Relaxed structures from a DFT study of a free-standing (0001) film of 7 cation layers cut from α (corundum, R-3c) Al2O3; indexed on a 4.8 × 4.8 × 13.0 Å cell, 2×2 cell, bare, doped with 1 Y for Al per 78 Å² cell

They can include metastable forms, forms that only their symmetry keeps from distorting, and reference structures, such as a clean host or a free molecule. Many lattices were held, and may come from another functional. Learned potentials proposed many of the starting structures, and made any amorphous part.

A film (55 Al, 84 O and 1 Y atoms), relaxed in r2SCAN+rVV10:
140
Lattice="9.4992 0 0 4.7496 8.2266 0 0 0 28.2" pbc="T T F"
Al 7.117 4.106 7.021
Al 11.866 4.106 7.021
Al 9.492 8.219 7.02
Al 14.241 8.219 7.021
O 1.673 0.033 7.164
O 6.423 0.033 7.164
O 3.867 1.428 7.164
O 8.617 1.429 7.165
O 1.562 2.63 7.164
O 6.312 2.631 7.164
O 4.048 4.147 7.164
O 8.798 4.147 7.165
O 6.242 5.542 7.165
O 10.992 5.542 7.165
O 3.937 6.744 7.164
O 8.686 6.744 7.164
Al 4.743 2.736 8.039
Al 9.492 2.736 8.04
Al 7.117 6.849 8.039
Al 11.867 6.849 8.039
Al 2.368 1.364 8.305
Al 7.117 1.364 8.305
Al 4.742 5.478 8.305
Al 9.492 5.478 8.305
O 5.479 1.455 9.31
O 10.229 1.455 9.31
O 3.265 2.738 9.309
O 8.015 2.738 9.31
O 5.484 4.014 9.31
O 10.233 4.014 9.31
O 7.854 5.568 9.31
O 12.604 5.568 9.31
O 5.64 6.852 9.31
O 10.39 6.851 9.31
O 7.858 8.128 9.309
O 12.608 8.128 9.309
Al 7.118 4.107 10.192
Al 11.867 4.107 10.192
Al 9.492 8.22 10.191
Al 14.242 8.22 10.192
Al 4.743 2.736 10.634
Al 9.492 2.736 10.635
Al 7.118 6.85 10.634
Al 11.867 6.849 10.634
O 4.02 1.258 11.487
O 8.77 1.258 11.488
O 6.385 2.849 11.488
O 11.134 2.849 11.488
O 3.824 4.101 11.487
O 8.574 4.102 11.488
O 6.395 5.371 11.487
O 11.144 5.371 11.488
O 8.76 6.962 11.487
O 13.509 6.963 11.487
O 6.199 8.216 11.488
O 10.949 8.215 11.487
Al 2.367 1.366 12.32
Al 7.118 1.366 12.32
Al 4.743 5.479 12.316
Al 9.493 5.478 12.32
Al 7.12 4.106 12.815
Al 11.865 4.107 12.815
Al 9.493 8.221 12.812
Al 14.243 8.224 12.815
O 3.096 0.108 13.644
O 7.845 0.108 13.646
O 0.915 1.367 13.649
O 5.666 1.365 13.643
O 3.096 2.625 13.646
O 7.847 2.625 13.649
O 5.47 4.221 13.643
O 10.22 4.22 13.649
O 3.291 5.48 13.643
O 8.041 5.479 13.645
O 5.471 6.737 13.643
O 10.22 6.738 13.644
Al 4.745 2.738 14.469
Al 9.494 2.738 14.499
Al 7.12 6.851 14.469
Al 11.869 6.851 14.469
Al 2.367 1.368 14.972
Al 7.122 1.369 14.972
Al 4.745 5.48 14.968
Al 9.495 5.478 14.972
O 4.021 1.471 15.805
O 8.768 1.477 15.81
O 6.194 2.745 15.798
O 10.951 2.74 15.81
O 4.008 4.001 15.803
O 8.765 3.999 15.81
O 6.395 5.582 15.803
O 11.151 5.593 15.798
O 8.58 6.859 15.804
O 13.331 6.859 15.803
O 6.389 8.103 15.798
O 11.134 8.113 15.805
Al 9.5 0.003 16.655
Al 7.124 4.102 16.655
Al 11.862 4.111 16.654
Al 9.495 8.223 16.661
Al 4.742 2.74 17.083
Al 7.121 6.849 17.084
Al 11.873 6.855 17.084
Al 9.495 2.739 17.155
O 0.739 1.255 17.969
O 5.478 1.29 17.995
O 3.121 2.833 17.975
O 7.839 2.838 17.969
O 5.629 4.092 17.998
O 10.409 4.125 17.969
O 7.852 5.398 17.975
O 12.6 5.41 17.997
O 5.506 6.941 17.998
O 10.249 6.943 17.994
O 8.009 8.211 17.994
O 12.764 8.213 17.975
Al 2.355 1.381 18.992
Al 7.14 1.376 18.992
Al 4.746 5.482 18.997
Al 9.492 5.461 18.992
Al 9.496 0.017 19.247
Al 7.137 4.1 19.247
Al 11.853 4.102 19.246
Al 9.495 8.223 19.26
O 6.312 0.1 20.126
O 3.873 1.302 20.126
O 8.596 1.272 20.121
O 1.717 2.695 20.12
Al 4.751 2.745 20.143
O 3.934 4.221 20.122
O 8.674 4.252 20.12
O 6.244 5.409 20.122
O 4.06 6.815 20.122
O 8.801 6.816 20.126
Al 11.872 6.845 20.148
Al 7.113 6.855 20.148
O 1.552 0.117 20.164
O 6.446 2.703 20.164
O 10.988 5.398 20.164
Y 9.496 2.739 21.18

A bulk crystal (Y2O3), relaxed in r2SCAN+rVV10 with the lattice free:
{"group": "Ia-3", "cell": {"a": 10.589}, "sites": [["O", "48e", 0.1091, 0.1518, 0.6202], ["Y", "8b", 0.25, 0.25, 0.25], ["Y", "24d", 0, 0.25, 0.4676]]}

A film (55 Al, 84 O and 1 Y atoms), relaxed in r2SCAN+rVV10:
140
Lattice="9.4992 0 0 4.7496 8.2266 0 0 0 27.4" pbc="T T F"
Al 0.002 0.002 6.99
Al 4.751 0.002 6.992
Al 2.377 4.116 6.993
Al 7.127 4.115 6.993
O 1.683 0.042 7.136
O 6.432 0.042 7.137
O 3.877 1.437 7.138
O 8.626 1.437 7.136
O 1.572 2.64 7.137
O 6.321 2.64 7.138
O 4.058 4.155 7.138
O 8.807 4.155 7.137
O 6.252 5.55 7.137
O 11.001 5.551 7.137
O 3.946 6.753 7.136
O 8.695 6.753 7.137
Al 4.752 2.744 8.013
Al 9.502 2.744 8.012
Al 7.126 6.857 8.012
Al 11.876 6.858 8.012
Al 2.377 1.373 8.277
Al 7.126 1.373 8.277
Al 4.752 5.486 8.277
Al 9.501 5.486 8.277
O 5.489 1.463 9.283
O 10.239 1.464 9.281
O 3.274 2.746 9.283
O 8.024 2.747 9.282
O 5.492 4.023 9.283
O 10.242 4.023 9.283
O 7.864 5.576 9.283
O 12.612 5.576 9.282
O 5.649 6.859 9.281
O 10.398 6.859 9.283
O 7.868 8.135 9.282
O 12.616 8.136 9.281
Al 0.002 0.002 10.16
Al 4.751 0.001 10.164
Al 2.377 4.116 10.165
Al 7.127 4.115 10.165
Al 4.752 2.744 10.609
Al 9.502 2.746 10.607
Al 7.128 6.856 10.607
Al 11.875 6.857 10.607
O 4.028 1.264 11.46
O 8.778 1.266 11.456
O 6.395 2.857 11.46
O 11.143 2.858 11.461
O 3.832 4.11 11.46
O 8.583 4.11 11.462
O 6.404 5.378 11.461
O 11.152 5.379 11.462
O 8.768 6.97 11.462
O 13.517 6.97 11.456
O 6.209 8.222 11.456
O 10.956 8.222 11.461
Al 2.376 1.372 12.289
Al 7.128 1.372 12.289
Al 4.751 5.487 12.289
Al 9.501 5.486 12.297
Al 0.002 0.002 12.78
Al 4.752 0.002 12.789
Al 2.377 4.114 12.789
Al 7.125 4.115 12.789
O 3.105 0.11 13.622
O 7.856 0.117 13.61
O 0.924 1.369 13.61
O 5.673 1.379 13.617
O 3.109 2.628 13.617
O 7.856 2.635 13.622
O 5.473 4.224 13.617
O 10.229 4.23 13.623
O 3.294 5.487 13.622
O 8.049 5.483 13.623
O 5.474 6.746 13.61
O 10.225 6.745 13.623
Al 4.751 2.744 14.457
Al 9.511 2.743 14.451
Al 7.121 6.849 14.451
Al 11.871 6.866 14.451
Al 2.383 1.365 14.936
Al 7.129 1.382 14.936
Al 4.742 5.484 14.936
Al 9.501 5.486 14.957
O 4.029 1.479 15.79
O 8.778 1.482 15.776
O 6.208 2.75 15.79
O 10.967 2.732 15.752
O 4.018 4.002 15.79
O 8.771 4 15.798
O 6.383 5.594 15.752
O 11.153 5.596 15.798
O 8.58 6.861 15.798
O 13.331 6.862 15.776
O 6.395 8.114 15.776
O 11.153 8.132 15.752
Al 0.002 0.002 16.617
Al 4.77 0.017 16.637
Al 2.381 4.091 16.637
Al 7.104 4.124 16.637
Al 4.752 2.744 17.095
Al 9.507 2.713 17.073
Al 7.097 6.867 17.073
Al 11.899 6.878 17.073
O 8.038 0.019 17.942
O 0.748 1.26 17.942
O 10.516 3.982 17.911
O 7.692 5.359 17.911
O 5.468 6.953 17.942
O 10.296 7.116 17.911
O 5.486 1.323 17.994
O 3.154 2.818 17.994
O 7.888 2.847 18.005
O 5.614 4.091 17.994
O 12.593 5.408 18.005
O 8.022 8.203 18.005
Al 2.356 1.38 18.967
Al 7.13 1.351 18.967
Al 4.768 5.5 18.967
Y 9.501 5.486 19.055
Al 0.002 0.001 19.192
Al 4.733 0.079 19.284
Al 2.453 4.092 19.284
Al 7.068 4.06 19.284
O 1.529 0.15 20.118
O 6.332 0.064 20.116
O 8.609 1.25 20.119
O 3.831 1.357 20.139
O 6.413 2.64 20.139
O 1.64 2.715 20.116
O 4.01 4.235 20.139
O 6.282 5.453 20.116
O 4.116 6.831 20.119
Al 4.751 2.744 20.285
Al 9.473 2.662 20.41
O 8.544 4.065 20.386
O 11.21 5.367 20.386
Al 7.069 6.922 20.41
Al 11.961 6.874 20.409
O 8.75 7.025 20.386

A film (55 Al, 84 O and 1 Y atoms), relaxed in r2SCAN+rVV10:
140
Lattice="9.4992 0 0 4.7496 8.2266 0 0 0 27.3" pbc="T T F"
Al 2.369 4.104 7.031
Al 7.117 4.106 6.987
Al 4.745 8.216 6.986
Al 9.492 8.215 6.986
O 1.674 0.027 7.149
O 6.423 0.028 7.124
O 3.865 1.422 7.138
O 8.621 1.426 7.124
O 1.562 2.624 7.14
O 6.311 2.63 7.124
O 4.054 4.145 7.14
O 8.797 4.148 7.138
O 6.246 5.541 7.15
O 10.989 5.542 7.14
O 3.943 6.74 7.138
O 8.685 6.743 7.149
Al 4.746 2.73 8.007
Al 9.489 2.732 8.007
Al 7.118 6.846 8.028
Al 11.869 6.849 8.008
Al 2.368 1.362 8.283
Al 7.118 1.361 8.264
Al 4.744 5.474 8.284
Al 9.493 5.476 8.284
O 10.23 1.44 9.295
O 5.486 1.456 9.267
O 3.267 2.745 9.272
O 8.016 2.727 9.267
O 5.495 4.017 9.295
O 10.242 4.005 9.273
O 7.857 5.571 9.3
O 12.595 5.561 9.273
O 5.645 6.844 9.3
O 10.38 6.855 9.295
O 7.853 8.124 9.3
O 12.602 8.128 9.267
Al 4.735 0.011 10.168
Al 2.369 4.104 10.176
Al 7.14 4.101 10.168
Al 14.229 8.2 10.168
Al 9.505 2.717 10.598
Al 4.751 2.751 10.598
Al 7.118 6.846 10.623
Al 11.848 6.844 10.599
O 4.038 1.28 11.422
O 8.587 4.07 11.422
O 13.478 6.962 11.423
O 8.764 1.25 11.463
O 1.641 2.843 11.461
O 6.392 2.844 11.463
O 3.824 4.104 11.461
O 6.401 5.389 11.529
O 11.14 5.364 11.461
O 8.739 6.954 11.529
O 6.215 8.196 11.529
O 10.947 8.219 11.463
Al 2.406 1.41 12.318
Al 7.118 1.362 12.322
Al 9.515 5.419 12.318
Al 4.683 5.484 12.318
Al 4.815 0.029 12.785
Al 9.424 0.034 12.785
Al 7.115 4.023 12.785
Al 11.867 4.104 12.819
O 7.796 0.105 13.632
O 3.258 0.374 13.607
O 5.69 1.403 13.632
O 7.868 2.578 13.632
O 8.192 5.2 13.607
O 5.155 6.74 13.608
O 0.933 1.339 13.657
O 3.108 2.697 13.663
O 5.481 4.244 13.657
O 10.279 4.168 13.663
O 3.217 5.448 13.663
O 10.19 6.731 13.657
Y 7.118 6.847 14.209
Al 4.753 2.748 14.501
Al 9.5 2.718 14.5
Al 11.85 6.848 14.5
Al 2.392 1.429 15.025
Al 7.118 1.362 14.99
Al 9.538 5.423 15.025
Al 4.675 5.463 15.025
O 4.039 1.479 15.841
O 8.769 1.465 15.82
O 6.204 2.741 15.82
O 10.944 2.756 15.842
O 3.998 3.98 15.842
O 8.758 3.971 15.841
O 11.161 5.579 15.842
O 13.307 6.865 15.841
O 11.131 8.109 15.82
O 6.315 5.547 15.898
O 8.645 6.802 15.898
O 6.394 8.192 15.898
Al 9.496 0.005 16.706
Al 7.105 4.101 16.706
Al 11.868 4.105 16.715
Al 9.503 8.209 16.706
Al 4.744 2.726 17.141
Al 9.486 2.738 17.141
Al 7.118 6.847 17.113
Al 11.874 6.852 17.141
O 5.486 1.269 18.018
O 10.216 1.292 18.039
O 3.105 2.825 18.02
O 7.852 2.823 18.018
O 5.63 4.082 18.04
O 10.39 4.107 18.02
O 3.109 5.384 18.02
O 7.847 5.381 18.024
O 5.483 6.949 18.024
O 10.257 6.942 18.04
O 8.023 8.212 18.025
O 12.765 8.224 18.018
Al 2.368 1.362 19.028
Al 7.118 1.363 19.035
Al 4.743 5.477 19.028
Al 9.492 5.477 19.028
Al 7.117 4.104 19.296
Al 11.867 4.105 19.302
Al 9.495 8.218 19.296
Al 14.241 8.221 19.296
O 1.563 0.099 20.169
O 6.311 0.101 20.177
O 3.871 1.303 20.164
O 8.615 1.296 20.177
O 1.677 2.694 20.173
O 6.427 2.693 20.177
O 3.936 4.212 20.173
O 8.689 4.205 20.164
O 6.241 5.412 20.168
O 10.991 5.41 20.173
O 4.043 6.808 20.164
O 8.8 6.806 20.168
Al 4.746 2.739 20.313
Al 9.495 2.729 20.314
Al 7.118 6.848 20.295
Al 11.862 6.849 20.314
